Relaxed structures: Fm-3m MgS(100) on Pnma Ba3GeO(010)

4 cells of MgS(100) on 1 of Ba3GeO(010), with [01-1] along [001]; the film is strained by +3.5% and +2.5% in the plane and −1.5% along its normal. The learned potential PET-MAD placed the film on the substrate, for up to three pairs of terminations. DFT then relaxed up to 6 Å on each side of the interface, with the rest of the substrate held and the rest of the film rigid, and the same atoms of each slab alone.

The interface (30 Ba, 10 Ge, 28 Mg, 10 O and 28 S atoms), relaxed in r2SCAN+rVV10:
106
Lattice="7.5074 0 0 0 7.5859 0 0 0 57.6" pbc="T T F"
O 4.145 3.684 6.717
Ba 5.199 1.669 6.779
Ba 5.694 5.381 6.886
Ba 2.91 3.92 8.857
Ba 0.664 0.147 9.037
Ge 7.208 3.423 9.015
Ge 3.862 7.307 9.113
Ba 5.843 5.399 11.244
Ba 5.333 1.646 11.269
O 0.057 7.572 11.599
O 3.684 3.782 11.694
Ba 1.61 2.164 12.089
Ba 2.143 5.957 12.089
Ge 3.682 0.236 14.362
Ba 4.296 3.687 14.362
Ge 0.071 4.029 14.362
Ba 6.965 7.48 14.362
Ba 1.61 2.164 16.634
Ba 2.143 5.957 16.634
O 0 0 17.037
O 3.754 3.793 17.037
Ba 5.364 1.629 17.44
Ba 5.897 5.422 17.44
Ba 0.542 0.106 19.712
Ge 7.436 3.557 19.712
Ba 3.212 3.899 19.712
Ge 3.825 7.35 19.712
Ba 5.364 1.629 21.985
Ba 5.897 5.422 21.985
O 0 0 22.387
O 3.754 3.793 22.387
Ba 1.61 2.164 22.79
Ba 2.143 5.957 22.79
Ge 3.682 0.236 25.063
Ba 4.296 3.687 25.063
Ge 0.071 4.029 25.063
Ba 6.965 7.48 25.063
Ba 1.61 2.164 27.335
Ba 2.143 5.957 27.335
O 3.694 3.808 27.736
O 0.054 0.017 27.836
Ba 5.333 1.722 28.14
Ba 5.796 5.466 28.142
Ba 0.674 0.141 30.347
Ge 3.829 7.377 30.28
Ge 7.252 3.533 30.396
Ba 2.901 3.969 30.764
Ba 5.745 5.587 32.427
Ba 5.321 1.787 32.498
O 4.205 3.842 33.12
Mg 3.953 3.874 35.059
S 2.288 1.873 35.436
S 2.217 5.756 35.444
S 6.119 1.868 35.476
S 6.076 5.789 35.478
Mg 0.432 3.783 35.62
Mg 0.445 0.048 35.702
Mg 4.079 7.576 35.7
Mg 2.329 1.959 38.038
S 4.174 3.828 38.01
Mg 2.305 5.685 38.044
S 0.426 0.031 38.139
S 4.176 0.03 38.121
Mg 6.026 1.954 38.052
S 0.415 3.82 38.089
Mg 6.03 5.696 38.057
Mg 0.418 0.03 40.636
Mg 4.171 0.03 40.636
S 2.295 1.926 40.636
S 6.048 1.926 40.636
Mg 0.418 3.823 40.636
Mg 4.171 3.823 40.636
S 2.295 5.719 40.636
S 6.048 5.719 40.636
S 0.418 0.03 43.188
S 4.171 0.03 43.188
Mg 2.295 1.926 43.188
Mg 6.048 1.926 43.188
S 0.418 3.823 43.188
S 4.171 3.823 43.188
Mg 2.295 5.719 43.188
Mg 6.048 5.719 43.188
Mg 0.418 0.03 45.74
Mg 4.171 0.03 45.74
S 2.295 1.926 45.74
S 6.048 1.926 45.74
Mg 0.418 3.823 45.74
Mg 4.171 3.823 45.74
S 2.295 5.719 45.74
S 6.048 5.719 45.74
S 0.416 0.026 48.265
S 4.17 0.026 48.265
Mg 2.297 1.927 48.335
Mg 6.051 1.927 48.335
S 0.416 3.819 48.265
S 4.17 3.819 48.265
Mg 2.297 5.72 48.335
Mg 6.051 5.72 48.335
Mg 0.416 0.031 50.737
Mg 4.169 0.031 50.737
Mg 0.416 3.824 50.737
Mg 4.169 3.824 50.737
S 2.293 1.923 50.912
S 6.047 1.923 50.912
S 2.293 5.715 50.912
S 6.047 5.715 50.912

The strained slab of Fm-3m MgS(100) alone (28 Mg and 28 S atoms), relaxed in r2SCAN+rVV10:
56
Lattice="7.5074 0 0 0 7.5859 0 0 0 28.8" pbc="T T F"
S 2.319 1.975 6.676
S 6.072 1.975 6.676
S 2.319 5.768 6.676
S 6.072 5.768 6.676
Mg 0.44 0.083 6.851
Mg 4.194 0.083 6.851
Mg 0.44 3.876 6.851
Mg 4.194 3.876 6.851
S 0.443 0.08 9.323
S 4.197 0.08 9.323
Mg 2.319 1.978 9.253
Mg 6.073 1.978 9.253
S 0.443 3.873 9.323
S 4.197 3.873 9.323
Mg 2.319 5.771 9.253
Mg 6.073 5.771 9.253
Mg 0.443 0.083 11.848
Mg 4.197 0.083 11.848
S 2.32 1.979 11.848
S 6.074 1.979 11.848
Mg 0.443 3.876 11.848
Mg 4.197 3.876 11.848
S 2.32 5.772 11.848
S 6.074 5.772 11.848
S 0.443 0.083 14.4
S 4.197 0.083 14.4
Mg 2.32 1.979 14.4
Mg 6.074 1.979 14.4
S 0.443 3.876 14.4
S 4.197 3.876 14.4
Mg 2.32 5.772 14.4
Mg 6.074 5.772 14.4
Mg 0.443 0.083 16.952
Mg 4.197 0.083 16.952
S 2.32 1.979 16.952
S 6.074 1.979 16.952
Mg 0.443 3.876 16.952
Mg 4.197 3.876 16.952
S 2.32 5.772 16.952
S 6.074 5.772 16.952
S 0.442 0.079 19.477
S 4.196 0.079 19.477
Mg 2.323 1.981 19.547
Mg 6.076 1.981 19.547
S 0.442 3.872 19.477
S 4.196 3.872 19.477
Mg 2.323 5.773 19.547
Mg 6.076 5.773 19.547
Mg 0.441 0.084 21.949
Mg 4.195 0.084 21.949
Mg 0.441 3.877 21.949
Mg 4.195 3.877 21.949
S 2.319 1.976 22.124
S 6.073 1.976 22.124
S 2.319 5.769 22.124
S 6.073 5.769 22.124
